Relaxed structures: amorphous Zr59Si28Ta8Hf5 oxide

A learned potential made each cell by melting and quenching, and DFT then relaxed it at 0 K.

A cell of the glass, with its volume free (Hf2O65Si9Ta2Zr19), relaxed in r2SCAN+rVV10:
97
Lattice="10.6255 0 0 0 10.6255 0 0 0 10.6255" pbc="T T T"
O 7.095 2.568 0.139
Zr 1.183 8.156 0.104
O 7.648 9.138 0.155
O 1.258 10.302 0.267
O 2.703 7.096 0.542
O 4.896 4.421 0.635
Zr 6.818 4.475 0.584
O 8.845 5.037 0.594
O 10.005 7.338 0.65
O 10.59 2.147 0.837
Si 6.73 7.988 0.844
O 5.449 0.638 0.903
O 2.949 1.696 1.3
O 5.36 8.675 1.353
Zr 3.541 5.58 1.564
Si 5.588 10.138 2.048
O 7.605 7.479 2.14
Hf 1.34 0.261 2.176
Si 10.234 2.737 2.305
O 1.695 8.832 2.255
Zr 9.194 6.005 2.369
O 10.09 10.531 2.403
O 8.746 2.408 2.746
O 3.009 3.913 2.663
O 10.449 4.351 2.675
O 7.327 4.738 2.671
O 7.048 10.239 2.682
O 4.925 6.194 2.761
Zr 8.728 9.22 2.763
O 1.784 6.159 2.872
O 4.399 10.402 3.103
Zr 3.82 1.994 3.175
O 0.871 2.162 3.188
O 5.688 2.338 3.327
Si 1.284 7.645 3.3
O 10.275 7.642 3.263
O 2.382 0.422 4.129
Zr 7.394 2.982 4.068
Zr 1.538 4.315 4.052
Zr 6.211 6.225 4.249
O 8.305 6.397 4.281
O 2.025 8.026 4.695
O 5.323 7.971 4.732
O 8.57 9.323 4.708
O 2.966 2.782 4.848
Zr 3.875 9.253 4.959
O 8.055 1.384 5.186
O 5.814 4.406 5.21
O 0.354 5.73 5.241
O 2.938 5.349 5.318
O 10.55 0.257 5.397
Si 8.896 0.071 5.491
O 0.598 3.061 5.628
Ta 1.661 1.386 5.713
O 8.362 4.034 5.751
O 4.781 0.039 5.982
Zr 9.151 6.514 6.098
Zr 1.791 6.671 6.399
Zr 3.897 3.963 6.527
O 7.14 6.186 6.62
O 0.019 7.866 6.635
O 2.089 10.386 6.663
O 3.382 8.052 6.759
O 5.592 2.672 7.036
O 8.788 10.188 7.04
O 3.007 2.146 7.102
Zr 9.885 3.209 7.193
Ta 6.913 4.1 7.169
Zr 0.279 9.748 7.378
O 0.238 1.355 7.63
O 9.749 5.26 7.617
Zr 4.56 0.867 7.713
O 5.119 5.068 7.684
O 2.253 4.914 7.754
O 8.121 2.782 7.93
O 6.319 8.705 7.947
Zr 6.103 6.783 8.445
Si 3.406 8.471 8.366
O 8.544 7.567 8.57
O 1.752 8.432 8.679
O 3.914 9.937 8.748
Zr 7.824 9.587 8.782
O 6.436 0.629 9.002
O 0.302 3.461 9.046
O 7.328 4.983 8.972
O 4.243 7.28 9.03
Si 1.5 4.58 9.184
O 10.025 10.063 9.216
O 2.236 1.558 9.449
Zr 9.338 6.041 9.545
O 0.792 5.969 9.635
Hf 0.357 1.222 9.739
O 4.606 2.222 9.752
Si 6.006 1.499 10.306
O 2.534 3.978 10.34
Si 3.124 2.413 10.458
O 6.531 6.683 10.556

A cell of the glass, with its volume free (HfO68Si9Ta4Zr19), relaxed in r2SCAN+rVV10:
101
Lattice="10.968 0 0 0 10.968 0 0 0 10.968" pbc="T T T"
O 10.606 8.651 0.082
O 2.196 7.68 0.222
O 8.535 10.203 0.242
O 8.905 5.021 0.307
Zr 2.875 5.568 0.33
O 6.926 1.473 0.725
Zr 8.401 2.938 0.943
Ta 5.243 0.761 0.96
O 3.97 10.131 1.022
O 0.333 6.161 1.128
O 7.814 7.965 1.059
O 2.422 3.958 1.43
Si 9.995 5.283 1.484
Si 7.966 9.478 1.621
Zr 10.695 10.836 1.6
O 10.424 3.734 1.728
O 9.378 1.368 2.041
Ta 1.337 7.553 2.063
O 6.597 10.153 2.137
O 1.39 1.075 2.174
O 2.824 6.449 2.413
O 1.306 9.511 2.37
O 9.288 9.512 2.558
Zr 1.251 2.993 2.711
O 9.256 5.951 2.745
O 4.599 0.866 2.767
O 7.739 3.337 2.872
Zr 2.798 10.754 3.23
O 0.245 7.492 3.551
O 5.273 4.122 3.797
O 10.457 0.192 4.01
O 2.826 2.768 3.962
O 1.252 4.881 4.039
Zr 9.016 1.703 4.106
Si 6.853 4.063 4.077
Zr 3.42 4.947 4.073
O 4.055 9.4 4.075
Zr 5.849 10.505 4.061
Si 8.8 6.289 4.254
O 10.653 3.002 4.404
O 7.346 5.59 4.403
Zr 10.381 9.186 4.448
O 7.572 0.418 4.551
O 8.76 7.846 4.692
O 3.889 6.595 4.92
O 2.525 0.429 5.058
Si 0.145 4.386 5.114
O 6.332 8.905 5.199
O 7.385 3.086 5.264
O 9.845 5.454 5.266
O 5.202 0.945 5.431
O 1.172 9.158 5.438
Zr 3.565 2.125 5.849
Hf 4.588 8.087 5.94
O 3.158 4.2 6.024
O 9.015 1.543 6.343
O 9.517 9.841 6.321
Zr 6.784 1.611 6.608
O 0.53 4.313 6.686
Zr 7.75 8.717 6.722
O 0.488 0.619 6.757
Ta 1.904 10.222 6.797
Si 9.911 0.35 6.934
O 3.632 9.46 6.912
O 8.626 7.01 7.125
O 5.141 2.775 7.159
O 6.012 7.851 7.424
O 2.829 1.103 7.487
O 7.15 10.711 7.456
Zr 10.012 5.762 7.579
O 0.926 6.663 7.623
Zr 2.352 5.117 7.704
O 3.833 6.475 7.682
O 1.148 9.315 8.296
O 6.442 4.923 8.506
O 9.683 0.332 8.582
O 6.803 1.889 8.748
O 8.981 4.522 8.73
O 3.214 3.446 8.849
Zr 5.401 6.724 8.982
O 8.146 9.086 8.962
O 0.644 2.309 9.092
Zr 5.333 3.361 9.159
Zr 2.521 1.576 9.39
O 10.045 6.916 9.387
Zr 7.595 0.2 9.472
Zr 0.966 7.719 9.514
O 3.128 10.594 9.628
Si 10.493 1.323 9.668
Si 7.773 4.987 9.716
O 1.739 5.627 9.691
O 7.462 6.617 9.889
O 4.554 8.207 10.037
O 9.132 1.898 10.304
O 4.566 5.266 10.326
O 5.718 10.532 10.312
Ta 8.839 8.088 10.368
Si 4.22 9.716 10.406
O 6.974 3.824 10.601
O 0.373 0.441 10.728
O 4.312 1.933 10.744

A cell of the glass, with its volume free (Hf2O67Si9Ta2Zr20), relaxed in r2SCAN+rVV10:
100
Lattice="10.7898 0 0 0 10.7898 0 0 0 10.7898" pbc="T T T"
O 8.547 3.907 0.103
O 6.141 2.272 0.551
Hf 7.178 5.561 0.626
O 5.06 10.135 0.601
Si 4.475 2.638 0.714
Zr 2.72 5.121 0.652
Zr 4.509 7.901 0.706
O 8.418 8.856 0.671
O 7.954 0.566 0.859
O 4.596 4.232 0.936
O 10.542 10.431 0.88
O 2.635 2.862 0.976
O 0.5 5.211 1.229
Zr 1.114 1.469 1.256
O 9.016 6.197 1.358
Si 8.962 10.179 1.372
Zr 8.041 2.532 1.541
O 2.943 6.868 1.625
O 10.062 2.111 1.787
O 2.282 10.574 1.99
O 4.407 1.717 2.138
O 5.879 6.339 2.196
O 7.202 4.295 2.305
Si 10.244 5.84 2.346
Ta 4.604 10.494 2.444
O 4.23 8.689 2.644
O 2.596 4.8 2.75
O 9.02 10.131 3.02
O 1.405 2.154 3.124
O 0.084 7.159 3.062
O 6.264 10.437 3.187
Zr 3.266 3.074 3.33
Si 6.192 5.165 3.304
O 9.93 4.731 3.478
O 8.155 2.009 3.575
Zr 2.482 6.742 3.647
Si 2.049 10.305 3.615
O 5.211 3.995 3.913
O 0.546 0.001 3.99
Zr 10.246 1.805 3.978
O 1.833 8.739 3.985
O 3.398 0.266 4.162
Zr 10.312 8.867 4.186
Zr 7.442 0.326 4.65
O 6.986 5.535 4.709
O 1.317 5.374 4.837
O 3.841 6.18 4.86
O 8.594 8.094 4.852
Si 10.641 4.715 4.991
O 6.01 1.615 5.274
O 3.07 2.812 5.254
O 10.643 3.142 5.312
O 9.309 0.703 5.491
Zr 6.439 3.628 5.818
O 9.672 5.48 6.005
O 0.059 9.156 6.065
O 4.735 10.015 6.105
Zr 8.164 6.716 6.18
Zr 4.156 1.326 6.275
Zr 2.949 4.945 6.31
O 7.408 10.307 6.584
O 7.975 2.775 6.905
O 4.857 3.294 6.87
O 1.971 6.636 6.955
O 1.489 3.925 7.218
O 7.024 5.144 7.326
Zr 8.859 0.867 7.526
Ta 5.79 9.526 7.529
O 6.916 7.74 7.593
Si 10.59 8.79 7.58
O 9.542 7.551 7.718
O 2.809 1.208 7.778
O 4.13 5.695 7.786
O 10.547 1.826 7.902
O 5.349 0.528 8.168
Si 0.537 3.199 8.239
O 4.6 8.267 8.439
O 1.237 8.766 8.386
O 9.741 9.902 8.519
Zr 2.748 7.156 8.623
Hf 5.757 6.291 8.686
Zr 8.004 3.846 8.763
O 10.134 4.212 8.79
O 7.79 1.764 9.148
O 7.042 9.79 9.228
Si 2.634 1.587 9.31
O 1.559 2.838 9.509
O 8.389 6.132 9.594
Zr 8.365 8.239 9.555
O 6.353 4.633 9.742
O 1.564 5.815 9.761
Zr 6.234 0.685 10.019
O 4.121 1.862 10.042
O 1.856 0.47 10.208
O 4.094 6.296 10.22
Zr 10.353 5.751 10.253
O 10.44 7.786 10.276
Zr 1.014 9.344 10.356
O 6.391 7.326 10.489
O 2.77 8.548 10.505

A cell of the glass, with its volume free (Hf2O67Si10Ta2Zr19), relaxed in r2SCAN+rVV10:
100
Lattice="11.012 0 0 0 11.012 0 0 0 11.012" pbc="T T T"
O 4.446 4.051 0.222
Zr 10.68 10.059 0.18
O 0.608 5.951 0.537
Si 10.308 2.317 0.565
O 4.991 1.088 0.712
O 6.538 9.457 0.667
O 2.938 8.15 0.825
O 2.484 1.604 1.043
O 9.058 9.016 0.981
Si 7.685 1.508 1.249
O 9.32 1.25 1.327
Zr 4.135 2.686 1.587
Zr 4.935 8.253 1.62
O 7.218 2.963 1.744
O 0.104 3.097 1.665
O 9.302 6.41 1.711
Si 10.923 6.285 1.931
O 0.648 10.093 1.882
O 6.893 7.154 1.978
O 3.94 10.025 2.045
O 7.183 0.482 2.446
Hf 7.798 9.614 2.494
O 2.663 3.556 2.771
Si 8.074 6.465 2.824
O 0.632 7.486 2.765
Zr 2.157 9.137 2.758
O 5.19 4.372 3.013
O 0.053 5.178 3.103
O 3.839 7.703 3.224
O 6.056 9.284 3.292
O 4.926 1.96 3.488
Hf 0.833 3.302 3.486
Zr 4.875 10.956 3.637
Zr 6.879 3.409 3.706
O 7.93 5.125 3.656
O 8.482 7.798 3.712
O 2.765 10.82 4.049
O 0.157 1.45 4.059
O 2.623 5.692 4.275
O 9.039 10.079 4.342
Zr 3.881 3.978 4.48
O 8.391 2.063 4.625
Zr 0.803 6.387 4.681
O 1.978 8.351 4.836
O 5.856 6.999 4.862
Si 9.009 8.57 5.045
O 2.291 2.79 5.085
Zr 3.828 7.236 5.144
Ta 9.649 0.9 5.313
Zr 1.798 0.872 5.401
O 0.141 4.414 5.353
O 10.38 7.814 5.415
O 5.793 3.523 5.489
O 5.001 10.617 5.604
O 0.367 10.528 5.854
O 4.028 5.377 6.204
O 7.824 8.45 6.185
Si 6.479 7.434 6.29
O 10.796 2.042 6.496
O 1.654 6.659 6.635
Zr 0.892 8.783 6.746
O 8.8 0.124 6.795
Si 10.85 3.66 6.794
O 5.131 8.176 6.902
O 2.961 0.797 7.1
O 6.887 6.108 7.112
Zr 5.702 4.477 7.263
O 9.424 4.079 7.425
Zr 4.659 10.15 7.495
O 3.825 3.326 7.705
O 1.067 4.025 7.801
Zr 2.606 5.27 7.832
O 10.241 8.948 7.772
O 2.616 9.14 7.77
Si 3.49 1.847 8.246
Ta 8.563 9.82 8.247
O 6.623 10.305 8.31
O 4.812 1.027 8.715
O 4.499 5.589 8.703
O 6.751 4 8.918
O 7.964 8.18 9.106
Zr 8.806 4.562 9.269
O 2.411 1.938 9.44
O 10.191 6.068 9.362
O 1.917 6.601 9.354
O 4.423 9.546 9.679
O 9.304 10.613 9.704
Zr 2.687 8.685 9.932
Si 0.443 6.681 10.103
Zr 5.811 0.033 10.338
Zr 5.626 5.236 10.31
O 0.396 8.309 10.358
O 1.804 10.488 10.37
O 9.566 3.261 10.51
O 7.662 5.7 10.591
Si 1.88 1.083 10.698
O 7.394 1.166 10.725
O 0.232 1.232 10.767
O 5.509 7.174 10.893
Zr 7.643 7.693 10.933

A cell of the glass, with its volume free (Hf2O67Si9Ta2Zr20), relaxed in r2SCAN+rVV10:
100
Lattice="10.823 0 0 0 10.823 0 0 0 10.823" pbc="T T T"
Zr 7.334 2.464 0.225
O 8.222 9.009 0.166
Si 3.655 6.843 0.327
O 9.475 3.366 0.515
O 0.418 8.638 0.509
Zr 4.621 0.565 0.685
Zr 3.227 3.621 0.736
O 1.336 3.974 0.776
O 4.846 7.826 0.82
O 8.469 0.855 1.014
O 5.334 2.576 1.006
O 3.015 10.158 1.231
O 2.897 1.759 1.348
O 10.248 5.867 1.322
O 0.222 0.643 1.433
O 5.892 10.005 1.544
O 2.624 6.581 1.6
Zr 7.949 9.904 1.866
Ta 9.127 4.469 2.123
O 7.46 3.314 2.208
Zr 0.372 7.636 2.198
Si 5.332 8.411 2.286
Zr 1.736 0.584 2.631
O 3.93 4.271 2.563
O 8.019 5.785 2.816
O 6.888 8.296 2.838
O 9.469 8.589 2.932
O 1.184 9.423 2.984
O 4.743 1.13 3.078
Zr 5.576 3.122 3.082
O 5.012 6.887 3.124
O 4.335 9.23 3.318
O 10.06 3.756 3.54
Hf 3.233 5.978 3.583
O 1.431 7.032 3.814
O 0.805 1.725 4.022
O 8.218 10.488 4.123
Si 4.47 10.676 4.08
Zr 6.843 6.649 4.17
O 5.707 4.808 4.421
Si 9.12 9.157 4.458
O 2.895 10.731 4.557
Si 10.486 2.626 4.657
O 2.392 4.628 4.798
Zr 1.938 8.847 4.796
O 6.422 2.493 4.861
O 3.463 7.451 5.242
O 10.498 9.495 5.242
O 5.635 10.619 5.161
O 8.225 8.053 5.259
O 9.216 1.948 5.371
Zr 7.26 0.829 5.749
O 7.828 5.505 5.682
O 0.157 3.541 5.958
Ta 6.538 4.123 6.142
Si 1.507 4.495 6.124
O 5.875 7.255 6.131
Si 4.373 7.605 6.597
O 0.995 5.906 6.695
O 1.521 8.72 6.718
O 4.903 3.991 6.994
O 7.52 2.73 7.054
O 8.615 0.187 7.178
O 2.361 3.628 7.231
O 0.345 1.082 7.285
Zr 7.722 7.317 7.277
O 4.286 9.066 7.274
Zr 10.658 9.908 7.317
O 3.333 0.686 7.374
Zr 9.5 2.446 7.576
O 5.977 0.349 7.685
O 3.693 6.551 7.662
O 9.533 8.213 7.692
O 6.82 5.382 7.884
Si 4.484 10.537 7.958
Zr 1.565 7.06 8.224
Zr 2.04 1.844 8.301
O 7.011 8.802 8.34
Hf 3.791 4.632 8.53
O 9.245 4.375 8.58
O 0.81 8.928 8.908
Zr 7.545 10.597 9.021
Si 7.871 5.109 9.104
O 0.239 2.764 9.192
O 1.933 5.159 9.162
O 8.548 1.793 9.341
O 8.27 6.657 9.397
O 9.687 10.35 9.399
O 0.046 6.572 9.535
O 3.465 2.882 9.559
O 4.055 10.4 9.584
O 1.41 0.59 9.816
Zr 9.706 8.208 9.825
O 2.841 7.67 9.99
Zr 0.156 4.651 10.154
O 6.296 0.826 10.285
O 7.121 4.3 10.256
Zr 2.108 9.594 10.4
O 4.174 5.407 10.525
Zr 10.294 1.232 10.559

A cell of the glass, with its volume free (HfO68Si9Ta4Zr19), relaxed in r2SCAN+rVV10:
101
Lattice="10.9309 0 0 0 10.9309 0 0 0 10.9309" pbc="T T T"
O 6.822 7.116 0.32
O 4.494 1.26 0.377
Zr 0.736 2.847 0.356
Zr 0.411 6.292 0.425
Zr 1.53 9.683 0.356
O 7.246 0.779 0.488
O 9.372 6.49 0.456
Si 3.592 4.823 0.569
O 1.679 0.657 1.058
O 9.772 10.053 1.148
Si 5.798 0.762 1.216
O 2.356 5.597 1.295
O 10.049 1.993 1.377
O 1.013 8.029 1.535
O 4.662 4.233 1.624
O 0.079 4.477 1.642
O 4.535 7.782 1.553
O 7.679 4.115 1.75
O 2.052 2.919 1.949
Zr 7.827 6.292 1.867
O 5.495 10.218 1.853
O 5.671 1.865 2.434
O 2.921 9.657 2.39
Si 4.499 9.096 2.491
Zr 2.789 1.15 2.729
O 8.243 8.082 2.697
Zr 9.537 3.334 2.8
Ta 6.102 3.685 2.825
Ta 9.307 9.563 2.862
O 6.236 5.837 3.036
Zr 1.832 4.588 3.172
O 9.137 5.458 3.251
O 8.15 0.005 3.451
Zr 1.738 8.049 3.51
O 10.874 9.15 3.723
O 3.005 6.278 3.817
O 7.67 2.692 3.852
O 0.26 3.688 4.004
O 0.501 6.405 3.958
O 4.785 8.48 3.963
O 4.151 0.357 4.162
O 1.565 0.596 4.169
O 9.853 1.728 4.3
O 2.808 2.975 4.25
O 5.203 4.107 4.433
Si 8.3 1.284 4.464
Si 9.926 6.127 4.465
Zr 5 6.48 4.486
O 9.167 7.403 5.143
O 2.326 8.969 5.158
Zr 0.813 2.142 5.312
O 9.769 4.975 5.601
Ta 3.235 10.588 5.589
O 6.539 7.06 5.723
O 7.817 0.782 5.879
Hf 3.885 3.41 5.951
O 4.241 5.475 6.226
Si 7.963 7.486 6.26
O 5.382 2.227 6.397
O 1.693 3.767 6.391
O 2.546 1.2 6.543
O 4.686 10.155 6.763
O 10.838 1.434 6.924
O 8.092 8.93 6.966
Si 9.851 5.461 7.113
Zr 6.664 1.199 7.422
O 8.481 6.331 7.421
O 0.196 6.368 7.387
O 2.242 9.683 7.601
O 10.662 9.466 7.702
O 10.009 4.073 7.947
O 3.742 3.668 8.14
Zr 1.501 7.805 8.109
Zr 0.919 0.321 8.176
O 7.668 2.68 8.221
Zr 4.398 5.851 8.18
Si 9.094 9.436 8.183
Zr 1.498 4.154 8.335
O 3.81 7.869 8.298
O 2.384 5.936 8.492
Ta 4.124 9.915 8.647
O 5.109 0.812 8.734
O 6.12 6.647 8.812
O 8.506 10.862 8.767
Si 8.874 3.41 8.992
O 1.473 2.281 9.233
O 2.761 0.245 9.372
O 8.952 8.343 9.357
O 5.679 9.334 9.534
Zr 3.666 1.999 9.598
Zr 7.972 6.652 9.641
O 8.274 4.681 9.747
O 9.723 2.366 9.885
O 0.883 7.829 9.938
O 0.137 10.78 10.024
O 0.515 4.678 10.104
O 4.296 5.77 10.391
O 3.261 9.068 10.45
O 2.925 3.62 10.644
Zr 4.97 7.749 10.56
Zr 9.141 0.548 10.705
